Computed properties of Nb2Pt2Ag5Pd3 (Cm)

This crystal was modelled from NbPtPd4 (Cmmm; itself a constructed crystal) by replacing 62.5% of the Pd by Ag in an ordered pattern.

Method
Structure relaxed by r2SCAN in our DFT code. Relaxed separately: the hybrid HSE06 (our DFT code) and PBEsol (our DFT code).

Computing times, on virtual CPUs of a shared AMD EPYC server
Method | k-points | One run
r2SCAN (our DFT code) | 6×6×5 | 3.5 min on 1 CPU
PBEsol (our DFT code) | 6×6×5 | 98 s on 1 CPU
SCAN+rVV10 (VASP) | 6×6×5 | not given
r2SCAN+rVV10+SOC (our DFT code) | 6×6×5 | 2.1 min on 4 CPUs
HSEsol (our DFT code) | 6×6×5 | 2 min on 8 CPUs
HSE06 (our DFT code) | 6×6×5 | 2 min on 8 CPUs
One run is the wall time to compute the 12-atom cell from scratch, at fixed geometry with those k-points, plus any analysis of its bands, orbitals and charges, which differs between methods.

HSE06 tends to make a metal's bands too wide and its moments too large, so a GGA is often nearer to measurement. The density of states is a broadened average over interpolated bands, and can be 20% or more from the value at the Fermi level itself.

Structure
The crystal is monoclinic (Cm). Its primitive cell in POSCAR format:
Nb2Pt2Ag5Pd3
1.0
4.0274 -0.0036 3.7886
-4.0274 0.0036 3.7886
2.0195 -6.3858 0
Nb Ag Pd Pt
2 5 3 2
Direct
0.9949 0.9982 0.0069
0.5018 0.5051 0.0069
0.1608 0.8299 0.3373
0.6701 0.3392 0.3373
0.3352 0.6676 0.6654
0.8324 0.1648 0.6654
0.3353 0.1647 0.6571
0.8282 0.6718 0.6904
0.6712 0.8288 0.3129
0.1699 0.3301 0.3198
0.4931 0.0069 0.0025
0.0072 0.4928 0.998

Stability
At 0 K, PBEsol finds no imaginary vibration at the zone centre. Its r2SCAN energy of mixing from NbPtPd4 and NbPtAg4 in the Cmmm structure is −31 meV/atom.

Properties
Property | Method and value
Formation energy (eV/atom) | r2SCAN gives −0.155, HSE06 gives −0.184, PBEsol gives −0.160
Volume per atom (Å³) | r2SCAN gives 16.23, HSE06 gives 16.29, PBEsol gives 15.78
Bulk modulus (GPa) | r2SCAN gives 158, PBEsol gives 180
Density of states within 0.4 eV of E_F (states/eV per atom) | r2SCAN gives 0.58, HSE06 gives 0.47, PBEsol gives 0.60

It has no band gap in r2SCAN. It has none in HSEsol or HSE06 either. Local-orbital vdW-DF2 in the program SIESTA has no result, as it relaxes the crystal to another structure.